Relaxed structures: Pm-3m KMgH3(110) on Fd-3m Si(100)

2 cells of KMgH3(110) on 3 of Si(100), with [001] along [011]; the film is strained by +2.5% and −3.4% in the plane and +0.8% along its normal. The learned potential PET-MAD placed the film on the substrate, for up to three pairs of terminations. DFT then relaxed up to 6 Å on each side of the interface, with the rest of the substrate held and the rest of the film rigid, and the same atoms of each slab alone.

The interface (48 H, 14 K, 14 Mg and 51 Si atoms), relaxed in r2SCAN+rVV10:
127
Lattice="3.8403 0 0 0 11.5209 0 0 0 57.6" pbc="T T F"
H 1.923 1.66 6.921
H 1.923 5.5 6.921
H 1.923 9.34 6.921
H 1.915 3.691 8.071
H 1.915 7.531 8.071
H 1.915 11.371 8.071
Si 1.92 2.223 8.295
Si 1.92 6.063 8.295
Si 1.92 9.904 8.295
Si 3.839 1.896 9.586
Si 3.839 5.736 9.586
Si 3.839 9.576 9.586
Si 0 3.818 10.942
Si 0 7.658 10.942
Si 0 11.498 10.942
Si 1.92 0.002 12.298
Si 1.92 3.842 12.298
Si 1.92 7.683 12.298
Si 1.92 1.92 13.653
Si 1.92 5.76 13.653
Si 1.92 9.601 13.653
Si 0 1.92 15.011
Si 0 5.76 15.011
Si 0 9.601 15.011
Si 0 0 16.368
Si 0 3.84 16.368
Si 0 7.681 16.368
Si 1.92 0 17.726
Si 1.92 3.84 17.726
Si 1.92 7.681 17.726
Si 1.92 1.92 19.084
Si 1.92 5.76 19.084
Si 1.92 9.601 19.084
Si 0 1.92 20.442
Si 0 5.76 20.442
Si 0 9.601 20.442
Si 0 0 21.799
Si 0 3.84 21.799
Si 0 7.681 21.799
Si 1.92 0 23.157
Si 1.92 3.84 23.157
Si 1.92 7.681 23.157
Si 1.92 1.92 24.515
Si 1.92 5.76 24.515
Si 1.92 9.601 24.515
Si 3.837 1.911 25.882
Si 3.84 5.794 25.87
Si 0.002 9.57 25.876
Si 0.001 3.867 27.192
Si 0.005 11.489 27.226
Si 0.026 7.678 27.298
Si 1.921 3.971 28.564
Si 1.922 11.399 28.606
Si 1.948 7.66 28.69
Si 1.924 1.941 29.641
Si 1.931 5.747 30.055
H 0.166 9.545 30.067
Si 1.706 9.577 30.08
H 1.94 2.014 31.149
K 3.833 7.627 32.174
K 0.024 1.764 32.645
Mg 1.938 4.735 32.564
Mg 1.973 10.374 32.629
H 0.019 4.462 32.682
H 0.041 10.575 32.725
H 1.951 0.387 33.914
H 1.942 3.18 33.907
H 1.941 6.151 33.863
H 1.95 8.945 33.897
K 0.023 4.662 35.346
H 0.024 7.541 35.323
Mg 1.944 7.538 35.296
H 0.026 1.777 35.373
Mg 1.946 1.788 35.372
K 0.03 10.417 35.377
H 1.944 6.091 36.73
H 1.945 8.987 36.738
H 1.946 0.339 36.76
H 1.945 3.223 36.76
K 0.025 1.78 38.173
H 0.025 4.66 38.173
Mg 1.946 4.66 38.173
K 0.025 7.541 38.173
H 0.025 10.421 38.173
Mg 1.946 10.421 38.173
H 1.946 0.34 39.589
H 1.946 3.22 39.589
H 1.946 6.101 39.589
H 1.946 8.981 39.589
H 0.025 1.78 41.005
Mg 1.946 1.78 41.005
K 0.025 4.66 41.005
H 0.025 7.541 41.005
Mg 1.946 7.541 41.005
K 0.025 10.421 41.005
H 1.946 0.34 42.421
H 1.946 3.22 42.421
H 1.946 6.101 42.421
H 1.946 8.981 42.421
K 0.025 1.78 43.836
H 0.025 4.66 43.836
Mg 1.946 4.66 43.836
K 0.025 7.541 43.836
H 0.025 10.421 43.836
Mg 1.946 10.421 43.836
H 1.946 0.34 45.252
H 1.946 3.22 45.252
H 1.946 6.101 45.252
H 1.946 8.981 45.252
K 0.024 4.689 46.641
K 0.024 10.45 46.641
H 0.024 1.772 46.652
Mg 1.945 1.781 46.685
H 0.024 7.532 46.652
Mg 1.945 7.542 46.685
H 1.943 3.252 47.967
H 1.943 9.012 47.967
H 1.942 0.395 48.159
H 1.942 6.155 48.159
Mg 1.945 4.513 49.39
H 0.022 4.872 49.42
Mg 1.945 10.273 49.39
H 0.022 10.632 49.42
K 0.024 1.816 49.708
K 0.024 7.576 49.708
H 1.942 3.282 50.724
H 1.942 9.042 50.724

The strained slab of Pm-3m KMgH3(110) alone (42 H, 14 K and 14 Mg atoms), relaxed in r2SCAN+rVV10:
70
Lattice="3.8403 0 0 0 11.5209 0 0 0 33.6" pbc="T T F"
H 1.942 3.266 7.09
H 1.943 9.024 7.09
K 0.022 1.833 8.094
K 0.023 7.592 8.092
H 0.023 4.863 8.348
H 0.023 10.625 8.346
Mg 1.943 4.513 8.415
Mg 1.943 10.274 8.415
H 1.943 0.403 9.612
H 1.943 6.164 9.612
H 1.944 3.255 9.837
H 1.944 9.016 9.837
H 0.024 1.777 11.133
Mg 1.944 1.785 11.12
H 0.024 7.538 11.132
Mg 1.944 7.546 11.119
K 0.023 4.693 11.163
K 0.024 10.454 11.163
H 1.945 0.335 12.527
H 1.944 6.096 12.527
H 1.945 3.218 12.562
H 1.945 8.978 12.562
K 0.026 1.779 13.959
H 0.026 4.659 13.959
Mg 1.946 4.659 13.959
K 0.026 7.539 13.959
H 0.026 10.42 13.959
Mg 1.946 10.42 13.959
H 1.946 0.339 15.375
H 1.946 3.219 15.375
H 1.946 6.099 15.375
H 1.946 8.979 15.375
H 0.026 1.779 16.791
Mg 1.946 1.779 16.791
K 0.026 4.659 16.791
H 0.026 7.539 16.791
Mg 1.946 7.539 16.791
K 0.026 10.42 16.791
H 1.946 0.339 18.206
H 1.946 3.219 18.206
H 1.946 6.099 18.206
H 1.946 8.979 18.206
K 0.026 1.779 19.622
H 0.026 4.659 19.622
Mg 1.946 4.659 19.622
K 0.026 7.539 19.622
H 0.026 10.42 19.622
Mg 1.946 10.42 19.622
H 1.946 0.339 21.038
H 1.946 3.219 21.038
H 1.946 6.099 21.038
H 1.946 8.979 21.038
H 0.024 1.77 22.438
K 0.024 4.688 22.427
H 0.024 7.531 22.438
K 0.024 10.449 22.427
Mg 1.946 1.78 22.471
Mg 1.946 7.54 22.471
H 1.943 3.25 23.753
H 1.943 9.011 23.753
H 1.942 0.394 23.945
H 1.942 6.154 23.945
Mg 1.945 4.512 25.176
H 0.023 4.87 25.206
Mg 1.945 10.272 25.176
H 0.023 10.631 25.206
K 0.024 1.815 25.494
K 0.024 7.575 25.494
H 1.942 3.28 26.51
H 1.942 9.041 26.51
